Relaxed surfaces of Te5Cu5Sb4 (Imm2)

Miller indices refer to the conventional cell with roughly a = 29.9 Å, b = 4.3 Å, c = 6.1 Å. A slab's termination, or an adsorbate's site, needn't be the most stable one. Unless it was free, the lattice is the bulk crystal's, which may come from another functional.

A (501) slab (30 Cu, 24 Sb and 30 Te atoms), relaxed in r2SCAN with the first 38 atoms held:
84
Lattice="8.593 0 0 2.1482 21.3216 0 0 0 27.0699" pbc="T T F"
Cu 4.296 17.196 10.811
Cu 8.593 17.196 10.811
Cu 4.296 2.593 11.012
Cu 8.593 2.593 11.012
Sb 4.296 0.084 11.403
Sb 8.593 0.084 11.403
Cu 2.148 6.124 11.778
Cu 6.445 6.124 11.778
Te 2.148 3.545 11.998
Te 6.445 3.545 11.998
Cu 4.296 9.639 12.528
Cu 8.593 9.639 12.528
Sb 2.148 13.345 12.612
Sb 6.445 13.345 12.612
Te 4.296 7.114 12.746
Te 8.593 7.114 12.746
Te 4.296 17.032 13.369
Te 8.593 17.032 13.369
Te 2.148 10.646 13.458
Te 6.445 10.646 13.458
Te 2.148 20.56 14.121
Te 6.445 20.56 14.121
Sb 4.296 14.333 14.274
Sb 8.593 14.333 14.274
Cu 2.148 18.006 14.341
Cu 6.445 18.006 14.341
Sb 2.148 2.759 14.715
Sb 6.445 2.759 14.715
Cu 2.148 0.232 15.074
Cu 6.445 0.232 15.074
Cu 4.296 6.951 15.275
Cu 8.593 6.951 15.275
Sb 4.296 4.442 15.667
Sb 8.593 4.442 15.667
Cu 2.148 10.482 16.041
Cu 6.445 10.482 16.041
Te 2.148 7.903 16.262
Te 6.445 7.903 16.262
Sb 2.147 18.517 7.328
Te 4.398 20.235 7.87
Te 8.494 20.243 7.869
Cu 2.091 1.406 8.257
Cu 6.503 1.415 8.259
Sb 6.429 9.039 8.297
Sb 2.154 9.07 8.303
Te 4.294 2.639 8.431
Te 8.596 2.781 8.436
Cu 4.289 5.116 8.725
Cu 8.597 5.236 8.704
Te 4.362 12.689 9.081
Te 8.515 12.666 9.093
Te 2.166 6.373 9.187
Te 6.424 6.351 9.187
Te 2.148 16.691 9.508
Te 6.445 16.283 9.827
Sb 4.301 10.028 10.002
Sb 8.577 9.999 9.998
Cu 2.142 13.221 10.071
Cu 6.441 13.779 10.112
Sb 4.318 19.672 10.618
Sb 8.571 19.673 10.615
Cu 4.309 14.031 16.879
Cu 8.573 14.005 16.862
Sb 2.152 17.691 16.87
Sb 6.445 17.702 16.874
Te 4.275 11.367 17.272
Te 8.6 11.418 17.268
Te 2.153 0.09 17.657
Te 6.461 0.087 17.656
Te 2.137 15.028 17.764
Te 6.451 15.048 17.797
Cu 4.309 1.3 18.123
Cu 8.602 1.329 18.133
Cu 6.433 10.265 18.389
Te 4.309 3.815 18.457
Te 8.638 3.852 18.47
Sb 4.299 18.689 18.561
Sb 8.598 18.687 18.56
Cu 2.197 5.233 18.744
Cu 6.459 5.164 18.692
Cu 8.645 9.301 18.821
Sb 6.591 7.732 19.122
Sb 2.067 7.759 19.055
Sb 4.291 9.535 19.74

A (501) slab (30 Cu, 24 Sb and 30 Te atoms), relaxed in r2SCAN with the first 43 atoms held:
84
Lattice="8.593 0 0 2.1482 21.3216 0 0 0 27.0699" pbc="T T F"
Sb 2.147 18.517 6.078
Te 4.398 20.235 6.62
Te 8.494 20.243 6.619
Cu 2.091 1.406 7.007
Cu 6.503 1.415 7.009
Sb 6.429 9.039 7.047
Sb 2.154 9.07 7.053
Te 4.294 2.639 7.181
Te 8.596 2.781 7.186
Cu 4.289 5.116 7.475
Cu 8.597 5.236 7.454
Te 4.362 12.689 7.831
Te 8.515 12.666 7.843
Te 2.166 6.373 7.937
Te 6.424 6.351 7.937
Te 2.148 16.691 8.258
Te 6.445 16.283 8.577
Sb 8.577 9.999 8.748
Sb 4.301 10.028 8.752
Cu 2.142 13.221 8.821
Cu 6.441 13.779 8.862
Sb 4.318 19.672 9.368
Sb 8.571 19.673 9.365
Cu 4.296 17.196 9.561
Cu 8.593 17.196 9.561
Cu 4.296 2.593 9.762
Cu 8.593 2.593 9.762
Sb 4.296 0.084 10.153
Sb 8.593 0.084 10.153
Cu 2.148 6.124 10.528
Cu 6.445 6.124 10.528
Te 2.148 3.545 10.748
Te 6.445 3.545 10.748
Cu 4.296 9.639 11.278
Cu 8.593 9.639 11.278
Sb 2.148 13.345 11.362
Sb 6.445 13.345 11.362
Te 4.296 7.114 11.496
Te 8.593 7.114 11.496
Te 4.296 17.032 12.119
Te 8.593 17.032 12.119
Te 2.148 10.646 12.208
Te 6.445 10.646 12.208
Te 2.149 20.578 12.867
Te 6.447 20.564 12.871
Sb 4.301 14.314 13.054
Sb 8.588 14.317 13.062
Cu 2.149 18.024 13.083
Cu 6.444 18.011 13.087
Sb 2.145 2.765 13.458
Sb 6.452 2.767 13.462
Cu 2.153 0.234 13.866
Cu 6.443 0.237 13.868
Cu 4.295 6.965 13.983
Cu 8.592 7.015 13.999
Sb 4.296 4.481 14.389
Sb 8.599 4.502 14.376
Cu 6.482 10.556 14.673
Cu 2.124 10.459 14.791
Te 6.424 7.838 14.986
Te 2.164 7.874 14.965
Cu 8.58 13.936 15.646
Cu 4.337 13.99 15.621
Sb 2.149 17.67 15.61
Sb 6.454 17.681 15.617
Te 4.28 11.416 15.801
Te 8.561 11.337 16.009
Te 2.161 0.044 16.429
Te 6.452 0.061 16.43
Te 2.156 15 16.493
Te 6.463 15.032 16.548
Cu 8.609 1.274 16.845
Cu 4.301 1.289 16.858
Cu 6.106 9.984 16.94
Te 8.656 3.784 17.148
Te 4.277 3.801 17.17
Sb 4.303 18.636 17.309
Sb 8.597 18.653 17.312
Cu 6.471 5.043 17.387
Cu 2.166 5.224 17.478
Cu 8.519 9.253 17.532
Sb 2.028 7.741 17.775
Sb 6.604 7.557 17.907
Sb 4.381 9.146 18.701

A (501) slab with F added as an adsorbate (30 Cu, 1 F, 24 Sb and 30 Te atoms), relaxed in r2SCAN with the first 41 atoms held:
85
Lattice="8.593 0 0 2.1482 21.3216 0 0 0 27.0699" pbc="T T F"
Sb 4.291 9.535 6.08
Sb 6.591 7.732 6.698
Sb 2.067 7.759 6.765
Cu 8.645 9.301 6.999
Cu 2.197 5.233 7.076
Cu 6.459 5.164 7.128
Te 8.638 3.852 7.35
Sb 4.299 18.689 7.258
Sb 8.598 18.687 7.26
Te 4.309 3.815 7.363
Cu 6.433 10.265 7.431
Cu 4.309 1.3 7.697
Cu 8.602 1.329 7.687
Te 6.451 15.048 8.023
Te 2.137 15.028 8.055
Te 2.153 0.09 8.163
Te 6.461 0.087 8.164
Te 4.275 11.367 8.548
Te 8.6 11.418 8.552
Cu 4.309 14.031 8.941
Sb 6.445 17.702 8.946
Cu 8.573 14.005 8.958
Sb 2.152 17.691 8.95
Te 2.148 7.903 9.558
Te 6.445 7.903 9.558
Cu 2.148 10.482 9.779
Cu 6.445 10.482 9.779
Sb 4.296 4.442 10.153
Sb 8.593 4.442 10.153
Cu 4.296 6.951 10.545
Cu 8.593 6.951 10.545
Cu 2.148 0.232 10.746
Cu 6.445 0.232 10.746
Sb 2.148 2.759 11.105
Sb 6.445 2.759 11.105
Sb 4.296 14.333 11.546
Sb 8.593 14.333 11.546
Cu 2.148 18.006 11.478
Cu 6.445 18.006 11.478
Te 2.148 20.56 11.699
Te 6.445 20.56 11.699
Te 6.439 10.74 12.318
Te 2.149 10.772 12.318
Te 4.297 17.012 12.383
Te 8.592 17.005 12.391
Te 4.301 7.163 13.042
Te 8.592 7.169 13.046
Cu 4.289 9.697 13.239
Cu 8.597 9.706 13.233
Sb 6.445 13.428 13.255
Sb 2.148 13.451 13.274
Te 2.145 3.592 13.796
Te 6.455 3.594 13.797
Cu 2.147 6.193 14.047
Cu 6.45 6.193 14.057
Sb 4.299 0.12 14.395
Sb 8.596 0.096 14.399
Cu 4.3 2.66 14.849
Cu 8.597 2.626 14.869
Cu 4.286 17.024 14.953
Cu 8.599 17.019 14.963
Sb 4.31 19.613 15.167
Sb 8.585 19.613 15.17
Sb 4.285 10.106 15.761
Sb 8.597 10.091 15.76
Cu 6.443 13.808 15.772
Cu 2.144 13.855 15.812
Te 6.441 16.314 16.042
Te 2.149 16.408 16.15
Te 2.159 6.459 16.625
Te 6.43 6.463 16.634
Te 4.292 12.77 16.664
Te 8.592 12.759 16.658
Cu 4.295 5.247 17.089
Cu 8.591 5.323 17.103
Te 4.296 2.782 17.406
Te 8.592 2.873 17.416
Cu 2.106 1.521 17.517
Cu 6.485 1.521 17.518
Sb 2.149 9.163 17.478
Sb 6.436 9.174 17.47
Te 4.428 20.354 17.884
Te 8.459 20.354 17.884
Sb 2.147 18.911 18.823
F 2.149 20.074 20.386

A (501) slab with F added as an adsorbate (30 Cu, 1 F, 24 Sb and 30 Te atoms), relaxed in r2SCAN with the first 41 atoms held:
85
Lattice="8.593 0 0 2.1482 21.3216 0 0 0 27.0699" pbc="T T F"
Sb 4.291 9.535 6.08
Sb 6.591 7.732 6.698
Sb 2.067 7.759 6.765
Cu 8.645 9.301 6.999
Cu 2.197 5.233 7.076
Cu 6.459 5.164 7.128
Te 8.638 3.852 7.35
Sb 4.299 18.689 7.258
Sb 8.598 18.687 7.26
Te 4.309 3.815 7.363
Cu 6.433 10.265 7.431
Cu 4.309 1.3 7.697
Cu 8.602 1.329 7.687
Te 6.451 15.048 8.023
Te 2.137 15.028 8.055
Te 2.153 0.09 8.163
Te 6.461 0.087 8.164
Te 4.275 11.367 8.548
Te 8.6 11.418 8.552
Cu 4.309 14.031 8.941
Sb 6.445 17.702 8.946
Cu 8.573 14.005 8.958
Sb 2.152 17.691 8.95
Te 2.148 7.903 9.558
Te 6.445 7.903 9.558
Cu 2.148 10.482 9.779
Cu 6.445 10.482 9.779
Sb 4.296 4.442 10.153
Sb 8.593 4.442 10.153
Cu 4.296 6.951 10.545
Cu 8.593 6.951 10.545
Cu 2.148 0.232 10.746
Cu 6.445 0.232 10.746
Sb 2.148 2.759 11.105
Sb 6.445 2.759 11.105
Sb 4.296 14.333 11.546
Sb 8.593 14.333 11.546
Cu 2.148 18.006 11.478
Cu 6.445 18.006 11.478
Te 2.148 20.56 11.699
Te 6.445 20.56 11.699
Te 6.446 10.737 12.324
Te 2.156 10.778 12.332
Te 4.296 17.014 12.39
Te 8.591 17.007 12.373
Te 4.31 7.162 13.044
Te 8.607 7.169 13.048
Cu 4.297 9.697 13.249
Cu 8.604 9.706 13.241
Sb 6.445 13.427 13.262
Sb 2.148 13.461 13.282
Te 2.151 3.589 13.798
Te 6.462 3.6 13.794
Cu 2.159 6.187 14.052
Cu 6.462 6.197 14.06
Sb 4.272 0.142 14.384
Sb 8.58 0.1 14.39
Cu 8.6 2.624 14.861
Cu 4.311 2.671 14.858
Cu 4.288 17.116 14.949
Cu 8.498 17.069 14.922
Sb 8.538 19.65 15.138
Sb 4.302 19.679 15.245
Sb 8.605 10.042 15.779
Sb 4.29 10.054 15.782
Cu 6.429 13.745 15.785
Cu 2.12 13.726 15.863
Te 6.397 16.253 15.994
Te 2.096 16.423 16.055
Te 2.195 6.369 16.631
Te 6.471 6.379 16.638
Te 4.291 12.709 16.724
Te 8.556 12.696 16.725
Cu 4.338 5.133 17.069
Cu 8.628 5.193 17.082
Te 4.387 2.663 17.419
Te 8.67 2.734 17.416
Cu 6.562 1.346 17.549
Sb 2.158 9.076 17.488
Sb 6.449 9.092 17.479
Cu 2.2 1.373 17.552
Te 8.5 20.142 17.879
Te 4.334 20.228 17.925
Sb 10.365 17.938 18.495
F 8.748 16.917 18.875

A (501) slab with F added as an adsorbate (30 Cu, 1 F, 24 Sb and 30 Te atoms), relaxed in r2SCAN with the first 43 atoms held:
85
Lattice="8.593 0 0 2.1482 21.3216 0 0 0 27.0699" pbc="T T F"
Sb 2.147 18.517 6.078
Te 4.398 20.235 6.62
Te 8.494 20.243 6.619
Cu 2.091 1.406 7.007
Cu 6.503 1.415 7.009
Sb 6.429 9.039 7.047
Sb 2.154 9.07 7.053
Te 4.294 2.639 7.181
Te 8.596 2.781 7.186
Cu 4.289 5.116 7.475
Cu 8.597 5.236 7.454
Te 4.362 12.689 7.831
Te 8.515 12.666 7.843
Te 2.166 6.373 7.937
Te 6.424 6.351 7.937
Te 2.148 16.691 8.258
Te 6.445 16.283 8.577
Sb 8.577 9.999 8.748
Sb 4.301 10.028 8.752
Cu 2.142 13.221 8.821
Cu 6.441 13.779 8.862
Sb 4.318 19.672 9.368
Sb 8.571 19.673 9.365
Cu 4.296 17.196 9.561
Cu 8.593 17.196 9.561
Cu 4.296 2.593 9.762
Cu 8.593 2.593 9.762
Sb 4.296 0.084 10.153
Sb 8.593 0.084 10.153
Cu 2.148 6.124 10.528
Cu 6.445 6.124 10.528
Te 2.148 3.545 10.748
Te 6.445 3.545 10.748
Cu 4.296 9.639 11.278
Cu 8.593 9.639 11.278
Sb 2.148 13.345 11.362
Sb 6.445 13.345 11.362
Te 4.296 7.114 11.496
Te 8.593 7.114 11.496
Te 4.296 17.032 12.119
Te 8.593 17.032 12.119
Te 2.148 10.646 12.208
Te 6.445 10.646 12.208
Te 2.155 20.576 12.869
Te 6.463 20.561 12.874
Sb 4.299 14.312 13.06
Sb 8.59 14.325 13.057
Cu 2.149 18.025 13.089
Cu 6.444 18.01 13.09
Sb 2.166 2.742 13.442
Sb 6.47 2.778 13.457
Cu 2.164 0.215 13.868
Cu 6.455 0.245 13.874
Cu 4.33 6.985 13.97
Cu 8.574 7.036 13.991
Sb 8.637 4.501 14.331
Sb 4.304 4.479 14.368
Cu 6.48 11.034 14.669
Cu 2.076 10.419 14.762
Te 2.174 7.835 14.962
Te 6.437 7.464 15.265
Cu 4.327 13.982 15.644
Cu 8.576 13.998 15.629
Sb 2.166 17.703 15.621
Sb 6.449 17.713 15.627
Te 4.237 11.304 15.909
Te 8.608 11.398 15.984
Te 2.171 0.141 16.432
Te 6.477 0.113 16.435
Te 2.156 15.026 16.508
Te 6.453 15.056 16.559
Cu 6.302 9.715 16.686
Cu 4.336 1.395 16.838
Cu 8.613 1.42 16.832
Cu 6.485 5.533 17.032
Te 8.605 3.946 17.123
Te 4.398 3.914 17.151
Sb 4.309 18.721 17.317
Sb 8.606 18.696 17.314
Cu 2.22 5.233 17.398
Cu 8.639 9.242 17.425
Sb 2.122 7.768 17.772
Sb 4.271 9.668 18.422
Sb 6.704 7.88 18.493
F 6.935 8.579 20.327

A (501) slab (30 Cu, 24 Sb and 30 Te atoms), relaxed in r2SCAN with the first 41 atoms held:
84
Lattice="8.593 0 0 2.1482 21.3216 0 0 0 27.0699" pbc="T T F"
Sb 4.291 9.535 6.08
Sb 6.591 7.732 6.698
Sb 2.067 7.759 6.765
Cu 8.645 9.301 6.999
Cu 2.197 5.233 7.076
Cu 6.459 5.164 7.128
Te 8.638 3.852 7.35
Sb 4.299 18.689 7.258
Sb 8.598 18.687 7.26
Te 4.309 3.815 7.363
Cu 6.433 10.265 7.431
Cu 4.309 1.3 7.697
Cu 8.602 1.329 7.687
Te 6.451 15.048 8.023
Te 2.137 15.028 8.055
Te 2.153 0.09 8.163
Te 6.461 0.087 8.164
Te 4.275 11.367 8.548
Te 8.6 11.418 8.552
Cu 4.309 14.031 8.941
Sb 6.445 17.702 8.946
Cu 8.573 14.005 8.958
Sb 2.152 17.691 8.95
Te 2.148 7.903 9.558
Te 6.445 7.903 9.558
Cu 2.148 10.482 9.779
Cu 6.445 10.482 9.779
Sb 4.296 4.442 10.153
Sb 8.593 4.442 10.153
Cu 4.296 6.951 10.545
Cu 8.593 6.951 10.545
Cu 2.148 0.232 10.746
Cu 6.445 0.232 10.746
Sb 2.148 2.759 11.105
Sb 6.445 2.759 11.105
Sb 4.296 14.333 11.546
Sb 8.593 14.333 11.546
Cu 2.148 18.006 11.478
Cu 6.445 18.006 11.478
Te 2.148 20.56 11.699
Te 6.445 20.56 11.699
Te 6.44 10.745 12.324
Te 2.152 10.793 12.336
Te 4.296 17.011 12.381
Te 8.593 17.005 12.388
Te 4.299 7.178 13.045
Te 8.595 7.183 13.05
Cu 8.601 9.721 13.246
Cu 4.289 9.712 13.254
Sb 6.445 13.429 13.261
Sb 2.149 13.484 13.287
Te 2.141 3.61 13.793
Te 6.46 3.614 13.793
Cu 2.147 6.203 14.055
Cu 6.451 6.207 14.058
Sb 8.595 0.118 14.388
Sb 4.3 0.185 14.383
Cu 8.596 2.643 14.867
Cu 4.301 2.723 14.87
Cu 4.342 17.072 14.933
Cu 8.548 17.069 14.941
Sb 4.338 19.649 15.087
Sb 8.556 19.648 15.089
Sb 8.596 10.048 15.785
Sb 4.284 10.072 15.786
Cu 6.442 13.795 15.783
Cu 2.143 13.704 15.87
Te 6.443 16.307 16.085
Te 2.15 16.513 16.123
Te 2.168 6.354 16.639
Te 6.423 6.358 16.641
Te 4.322 12.729 16.737
Te 8.559 12.711 16.726
Cu 4.296 5.054 17.036
Cu 8.591 5.189 17.079
Te 4.297 2.576 17.432
Te 8.592 2.732 17.432
Cu 2.084 1.327 17.529
Cu 6.509 1.325 17.531
Sb 2.153 9.072 17.487
Sb 6.432 9.078 17.479
Te 4.371 20.126 17.863
Te 8.518 20.125 17.864
Sb 2.149 18.372 18.387
